Relaxed surfaces of SiN10O2Be19 (P63/mmc)

Miller indices refer to the conventional cell with roughly a = 5.2 Å, c = 19.7 Å. A slab's termination, or an adsorbate's site, needn't be the most stable one. Unless it was free, the lattice is the bulk crystal's, which may come from another functional.

A (10-10) slab (114 Be, 60 N, 12 O and 6 Si atoms), relaxed in r2SCAN with the first 96 atoms held:
192
Lattice="5.2122 0 0 0 19.5074 0 0 0 28.7663" pbc="T T F"
Be 2.606 1.122 11.172
Be 2.606 8.631 11.172
Be 0 1.247 11.374
Si 0 4.877 11.374
Be 0 8.507 11.374
O 0 10.256 11.374
N 2.606 11.849 11.381
N 0 13.294 11.374
N 0 15.967 11.374
N 2.606 17.412 11.381
O 0 19.005 11.374
Be 2.606 4.877 11.611
Be 1.178 3.009 12.054
Be 4.034 3.009 12.054
Be 1.178 6.744 12.054
Be 4.034 6.744 12.054
Be 1.428 12.763 12.198
Be 3.784 12.763 12.198
Be 1.428 16.498 12.198
Be 3.784 16.498 12.198
Be 0 14.631 12.641
O 2.606 0.503 12.879
N 0 2.095 12.872
N 2.606 3.54 12.879
N 2.606 6.213 12.879
N 0 7.658 12.872
O 2.606 9.251 12.879
Be 2.606 11 12.879
Si 2.606 14.631 12.879
Be 2.606 18.261 12.879
Be 0 10.876 13.081
Be 0 18.385 13.081
Be 1.509 4.877 13.512
Be 3.704 4.877 13.512
N 1.309 11.849 13.628
N 3.903 11.849 13.628
N 1.309 17.412 13.628
N 3.903 17.412 13.628
Be 1.128 1.122 13.732
Be 4.084 1.122 13.732
Be 1.128 8.631 13.732
Be 4.084 8.631 13.732
Be 2.606 12.763 14.239
Be 2.606 16.498 14.239
N 0 0 14.383
Be 0 2.953 14.383
N 0 4.877 14.383
Be 0 6.8 14.383
N 0 9.754 14.383
Be 0 12.707 14.383
N 0 14.631 14.383
Be 0 16.554 14.383
Be 2.606 3.009 14.528
Be 2.606 6.744 14.528
Be 1.128 10.876 15.034
Be 4.084 10.876 15.034
Be 1.128 18.385 15.034
Be 4.084 18.385 15.034
N 1.309 2.095 15.139
N 3.903 2.095 15.139
N 1.309 7.658 15.139
N 3.903 7.658 15.139
Be 1.509 14.631 15.254
Be 3.704 14.631 15.254
Be 0 1.122 15.686
Be 0 8.631 15.686
Be 2.606 1.247 15.888
Si 2.606 4.877 15.888
Be 2.606 8.507 15.888
O 2.606 10.256 15.888
N 0 11.849 15.894
N 2.606 13.294 15.888
N 2.606 15.967 15.888
N 0 17.412 15.894
O 2.606 19.005 15.888
Be 0 4.877 16.125
Be 1.428 3.009 16.568
Be 3.784 3.009 16.568
Be 1.428 6.744 16.568
Be 3.784 6.744 16.568
Be 1.178 12.763 16.712
Be 4.034 12.763 16.712
Be 1.178 16.498 16.712
Be 4.034 16.498 16.712
Be 2.606 14.631 17.155
O 0 0.503 17.392
N 2.606 2.095 17.386
N 0 3.54 17.392
N 0 6.213 17.392
N 2.606 7.658 17.386
O 0 9.251 17.392
Be 0 11 17.392
Si 0 14.631 17.392
Be 0 18.261 17.392
Be 2.606 10.876 17.595
Be 2.606 18.385 17.595
Si 2.606 4.877 6.451
Be 0 4.877 7.285
Be 1.549 3.182 7.637
Be 3.663 3.182 7.637
Be 1.549 6.572 7.637
Be 3.663 6.572 7.637
N 2.606 2.142 8.284
N 2.606 7.612 8.284
N 0 3.548 8.362
N 0 6.206 8.362
Be 0 10.951 8.603
Be 0 18.31 8.603
O 0 0.389 8.667
O 0 9.365 8.667
Be 2.606 11.083 8.812
Be 2.606 18.178 8.812
Be 1.458 1.055 9.128
Be 3.754 1.055 9.128
Be 1.458 8.698 9.128
Be 3.754 8.698 9.128
N 1.27 11.917 9.079
N 3.942 11.917 9.079
N 1.27 17.344 9.079
N 3.942 17.344 9.079
Be 1.063 4.877 9.23
Be 4.149 4.877 9.23
Be 2.606 12.988 9.517
Be 2.606 16.274 9.517
N 2.606 9.787 9.84
Be 0 12.639 9.76
Be 0 16.622 9.76
N 2.606 19.475 9.84
Be 2.606 2.896 9.859
N 2.606 4.877 9.92
Be 2.606 6.858 9.859
N 2.606 14.631 9.942
Be 0 2.903 9.98
Be 0 6.851 9.98
Be 1.486 10.911 10.546
Be 3.726 10.911 10.546
Be 1.486 18.35 10.546
Be 3.726 18.35 10.546
N 1.306 2.094 10.623
N 3.906 2.094 10.623
N 1.306 7.66 10.623
N 3.906 7.66 10.623
Be 1.269 14.631 10.966
Be 3.943 14.631 10.966
Be 1.269 4.877 17.8
Be 3.943 4.877 17.8
N 1.306 11.848 18.144
N 3.906 11.848 18.144
N 1.306 17.413 18.144
N 3.906 17.413 18.144
Be 1.486 1.157 18.221
Be 3.726 1.157 18.221
Be 1.486 8.597 18.221
Be 3.726 8.597 18.221
N 2.606 4.877 18.824
Be 0 12.656 18.786
N 2.606 14.631 18.846
Be 0 16.605 18.786
N 2.606 0.033 18.927
N 2.606 9.721 18.927
Be 2.606 12.65 18.908
Be 2.606 16.612 18.908
Be 0 2.885 19.007
Be 0 6.868 19.007
Be 2.606 3.234 19.249
Be 2.606 6.52 19.249
Be 1.063 14.631 19.537
Be 4.149 14.631 19.537
Be 1.458 10.809 19.638
Be 3.754 10.809 19.638
Be 1.458 18.452 19.638
Be 3.754 18.452 19.638
N 1.27 2.163 19.687
N 3.942 2.163 19.687
N 1.27 7.591 19.687
N 3.942 7.591 19.687
Be 2.606 1.33 19.954
Be 2.606 8.424 19.954
O 0 10.142 20.099
O 0 19.119 20.099
Be 0 1.197 20.163
Be 0 8.556 20.163
N 0 13.302 20.405
N 0 15.959 20.405
N 2.606 11.895 20.483
N 2.606 17.366 20.483
Be 1.549 12.935 21.129
Be 3.663 12.935 21.129
Be 1.549 16.326 21.129
Be 3.663 16.326 21.129
Be 0 14.631 21.482
Si 2.606 14.631 22.315

A (0001) slab (38 Be, 20 N, 4 O and 2 Si atoms), relaxed in r2SCAN with the first 32 atoms held:
64
Lattice="5.2122 0 0 -2.6061 4.5139 0 0 0 31.8908" pbc="T T F"
Be 0 1.302 11.523
Be -1.478 3.863 11.523
Be 1.478 3.863 11.523
Be 2.606 1.505 11.647
N 1.309 0.756 12.496
N 3.903 0.756 12.496
N 2.606 3.003 12.496
Be 0 0 13.354
Be 2.606 0.144 13.41
Be 1.428 2.185 13.41
Be 3.784 2.185 13.41
N 0 3.009 13.941
N 0 0 15.277
Si 2.606 1.505 15.277
Be 0 1.742 15.277
Be -1.098 3.643 15.277
Be 1.098 3.643 15.277
N 0 3.009 16.614
Be 2.606 0.144 17.144
Be 1.428 2.185 17.144
Be 3.784 2.185 17.144
Be 0 0 17.201
N 1.309 0.756 18.059
N 3.903 0.756 18.059
N 2.606 3.003 18.059
Be 2.606 1.505 18.907
Be 0 1.302 19.032
Be -1.478 3.863 19.032
Be 1.478 3.863 19.032
O 0 3.009 19.651
N 0 0 20.154
O 2.606 1.505 20.657
N 2.606 1.505 6.975
Be 2.606 0.035 7.48
Be 1.333 2.239 7.48
Be 3.879 2.239 7.48
Be 0 0 7.623
N 0 1.522 8.236
N -1.288 3.753 8.236
N 1.288 3.753 8.236
Be 0 3.009 9.111
Be 1.151 0.665 9.291
Be 4.061 0.665 9.291
Be 2.606 3.184 9.291
O 2.606 1.505 9.911
N 0 0 10.358
O 0 3.009 10.843
Be 1.134 0.655 21.301
Be 4.078 0.655 21.301
Be 2.606 3.204 21.301
Be 0 3.009 21.42
N 0 1.527 22.242
N -1.284 3.751 22.242
N 1.284 3.751 22.242
Be 0 0 23.069
Be -1.157 2.341 23.217
Be 1.157 2.341 23.217
Be 0 4.346 23.217
N 2.606 1.505 23.8
N 0 0 24.706
Be 1.393 0.804 25.084
Be 3.82 0.804 25.084
Be 2.606 2.906 25.084
Si 0 3.009 25.401
